Relaxed surfaces of Sr2Ba2O7 (P4/mmm)

Miller indices refer to the conventional cell with roughly a = 3.7 Å, c = 12.8 Å. A slab's termination, or an adsorbate's site, needn't be the most stable one. Unless it was free, the lattice is the bulk crystal's, which may come from another functional.

A (001) slab (2 Ba, 7 O and 2 Sr atoms), relaxed in r2SCAN with the first 5 atoms held:
11
Lattice="3.7046 0 0 0 3.7046 0 0 0 26.8591" pbc="T T F"
O 0 0 11.248
Ba 1.852 1.852 12.047
O 0 0 12.696
Sr 0 0 15.104
O 1.852 1.852 15.104
O 1.852 1.852 7.881
Sr 0 0 8.696
O 1.852 1.852 9.382
O 0 0 17.482
Ba 1.852 1.852 18.122
O 0 0 18.958

A (110) slab (8 Ba, 28 O and 8 Sr atoms), relaxed in r2SCAN with the first 22 atoms held:
44
Lattice="5.2391 0 0 0 12.9421 0 0 0 23.6586" pbc="T T F"
Sr 0 0 10.52
O 2.62 0 10.52
O 0 2.408 10.52
Ba 2.62 3.057 10.52
O 0 3.856 10.52
O 2.62 5.739 10.52
Sr 0 6.471 10.52
O 2.62 7.204 10.52
O 0 9.087 10.52
Ba 2.62 9.885 10.52
O 0 10.534 10.52
O 0 0 13.139
Sr 2.62 0 13.139
O 2.62 2.408 13.139
Ba 0 3.057 13.139
O 2.62 3.856 13.139
O 0 5.739 13.139
Sr 2.62 6.471 13.139
O 0 7.204 13.139
O 2.62 9.087 13.139
Ba 0 9.885 13.139
O 2.62 10.534 13.139
O 2.62 2.398 7.85
Ba 0 3.031 7.843
Ba 0 9.911 7.843
O 2.62 10.544 7.85
O 2.62 3.872 7.875
O 2.62 9.07 7.875
O 0 0 8.074
Sr 2.62 0 8.095
O 0 5.724 8.11
Sr 2.62 6.471 8.118
O 0 7.218 8.11
O 2.62 5.724 15.549
Sr 0 6.471 15.54
O 2.62 7.218 15.549
Sr 0 0 15.564
O 2.62 0 15.585
O 0 2.398 15.809
Ba 2.62 3.031 15.816
O 0 3.872 15.784
O 0 9.07 15.784
Ba 2.62 9.911 15.816
O 0 10.544 15.809

A (111) slab (8 Ba, 28 O and 8 Sr atoms), relaxed in r2SCAN with the first 16 atoms held:
44
Lattice="5.2391 0 0 2.6195 13.2045 0 0 0 25.6963" pbc="T T F"
O 5.239 7.867 11.132
Ba 2.62 8.65 11.29
O 5.239 9.286 11.419
O 2.62 11.646 11.897
Sr 5.239 11.646 11.897
O 2.62 0.801 12.374
Ba 5.239 1.437 12.503
O 2.62 2.22 12.661
O 5.239 4.065 13.035
Sr 2.62 4.783 13.18
O 5.239 5.501 13.326
O 2.62 7.347 13.699
Ba 5.239 8.13 13.858
O 2.62 8.766 13.986
Sr 2.62 11.126 14.464
O 5.239 11.126 14.464
O 5.239 5.196 8.056
Sr 2.62 6.089 8.316
O 5.239 6.627 8.507
O 2.62 8.466 8.464
Ba 5.239 9.282 8.69
O 2.62 9.877 8.827
Sr 2.62 12.132 9.533
O 5.239 12.153 9.497
O 5.239 1.261 9.781
Ba 2.62 1.833 9.848
O 5.239 2.66 10.202
O 2.62 4.538 10.264
Sr 5.239 5.144 10.551
O 2.62 5.937 10.797
O 5.239 0.312 15.125
Ba 2.62 1.04 15.281
O 2.62 3.633 15.354
O 5.239 1.711 15.61
Sr 5.239 4.334 15.558
O 2.62 5.074 15.699
O 5.239 6.744 16.292
Ba 2.62 7.55 16.484
O 5.239 8.175 16.606
Sr 5.239 10.538 16.792
O 2.62 10.607 16.876
O 5.239 12.71 17.566
Ba 2.62 13.11 17.8
O 2.62 0.926 17.946

A (112) slab (10 Ba, 35 O and 10 Sr atoms), relaxed in r2SCAN with the first 19 atoms held:
55
Lattice="5.2391 0 0 0 13.9623 0 0 0 28.4059" pbc="T T F"
O 2.62 4.711 12.05
O 2.62 13.245 12.678
O 0 6.457 12.756
Ba 0 13.847 12.922
Ba 2.62 7.197 13.056
O 2.62 0.625 13.222
O 0 7.799 13.299
O 0 2.37 13.928
Sr 2.62 3.049 14.203
Sr 0 10.031 14.203
O 2.62 10.031 14.203
O 0 3.728 14.478
O 0 12.262 15.106
O 2.62 5.474 15.184
Ba 2.62 12.864 15.35
Ba 0 6.214 15.484
O 0 13.604 15.65
O 2.62 6.816 15.728
O 2.62 1.387 16.356
O 0 8.672 7.837
Ba 2.62 9.697 8.152
O 0 9.991 8.487
O 0 4.209 9.288
O 2.62 11.945 9.543
Sr 2.62 5.104 9.617
Sr 0 11.975 9.656
O 0 5.57 9.904
O 2.62 7.515 9.997
O 0 0.285 10.181
Ba 2.62 0.806 10.402
Ba 0 8.066 10.433
O 2.62 8.792 10.725
O 0 1.549 10.905
O 2.62 3.345 11.442
Sr 0 3.896 11.761
Sr 2.62 10.967 11.87
O 0 11.11 11.879
O 0 8.951 16.527
Sr 2.62 9.094 16.536
Sr 0 2.203 16.645
O 2.62 2.753 16.964
O 0 4.549 17.501
O 2.62 11.27 17.681
Ba 2.62 5.293 18.004
Ba 0 11.995 17.973
O 0 5.814 18.225
O 2.62 12.546 18.409
O 0 0.529 18.502
Sr 2.62 0.995 18.789
Sr 0 8.086 18.75
O 2.62 8.116 18.863
O 0 1.89 19.118
O 0 10.07 19.918
Ba 2.62 10.364 20.254
O 0 11.389 20.569

A (111) slab (16 Ba, 56 O and 16 Sr atoms), relaxed in r2SCAN with the first 32 atoms held:
88
Lattice="5.2391 0 0 0 26.4091 0 0 0 26.0699" pbc="T T F"
O 0 2.74 11.232
O 2.62 15.944 11.232
O 2.62 4.585 11.606
O 0 17.79 11.606
Sr 0 5.303 11.751
Sr 2.62 18.508 11.751
O 2.62 6.021 11.897
O 0 19.226 11.897
O 0 7.867 12.27
O 2.62 21.071 12.27
Ba 2.62 8.65 12.429
Ba 0 21.854 12.429
O 0 9.286 12.557
O 2.62 22.49 12.557
Sr 0 11.646 13.035
O 2.62 11.646 13.035
O 0 24.85 13.035
Sr 2.62 24.85 13.035
O 2.62 0.801 13.513
O 0 14.005 13.513
Ba 0 1.437 13.641
Ba 2.62 14.642 13.641
O 2.62 2.22 13.8
O 0 15.424 13.8
O 0 4.065 14.173
O 2.62 17.27 14.173
Sr 2.62 4.783 14.319
Sr 0 17.988 14.319
O 0 5.501 14.464
O 2.62 18.706 14.464
O 2.62 7.347 14.838
O 0 20.552 14.838
Sr 2.62 26.087 8.071
O 0 26.327 8.137
O 2.62 1.983 8.285
O 0 15.252 8.269
Ba 0 2.511 8.411
Ba 2.62 16.043 8.428
O 0 16.697 8.636
O 2.62 3.395 8.671
O 0 5.108 9.249
O 2.62 18.369 9.171
Sr 2.62 5.839 9.39
Sr 0 19.056 9.417
O 0 6.565 9.571
O 2.62 19.778 9.593
O 2.62 8.382 9.661
O 0 21.533 9.671
Ba 0 9.229 9.813
Ba 2.62 22.369 9.829
O 2.62 9.825 9.932
O 0 22.97 9.963
O 2.62 25.182 10.25
Sr 0 25.333 10.402
O 0 12.023 10.672
Sr 2.62 12.08 10.663
O 2.62 14.54 10.749
O 0 1.304 10.92
Ba 0 15.099 10.934
Ba 2.62 2.082 11.046
Ba 0 8.005 15.024
O 2.62 8.783 15.15
Ba 2.62 21.397 15.136
O 0 21.956 15.321
Sr 0 24.416 15.407
O 2.62 24.472 15.398
Sr 2.62 11.162 15.668
O 0 11.313 15.82
O 0 0.261 16.138
O 2.62 13.526 16.107
Ba 0 14.127 16.241
Ba 2.62 0.857 16.256
O 0 1.705 16.409
O 2.62 14.963 16.399
O 2.62 3.521 16.499
O 0 16.718 16.477
Sr 0 4.247 16.68
Sr 2.62 17.44 16.653
O 2.62 4.978 16.821
O 0 18.126 16.899
O 0 6.691 17.399
O 2.62 19.799 17.434
Ba 0 20.453 17.642
Ba 2.62 7.575 17.659
O 0 8.103 17.785
O 2.62 21.244 17.801
O 2.62 10.169 17.933
Sr 0 10.408 17.998

A (001) slab (4 Ba, 14 O and 4 Sr atoms), relaxed in r2SCAN with the first 12 atoms held:
22
Lattice="3.7046 0 0 0 3.7046 0 0 0 39.8011" pbc="T T F"
O 0 0 12.696
Sr 0 0 15.104
O 1.852 1.852 15.104
O 0 0 17.511
Ba 1.852 1.852 18.16
O 0 0 18.959
O 1.852 1.852 20.842
Sr 0 0 21.575
O 1.852 1.852 22.307
O 0 0 24.19
Ba 1.852 1.852 24.989
O 0 0 25.638
O 1.852 1.852 7.868
Sr 0 0 8.68
O 1.852 1.852 9.369
O 0 0 11.229
Ba 1.852 1.852 12.035
Sr 0 0 28.046
O 1.852 1.852 28.059
O 0 0 30.428
Ba 1.852 1.852 31.07
O 0 0 31.905
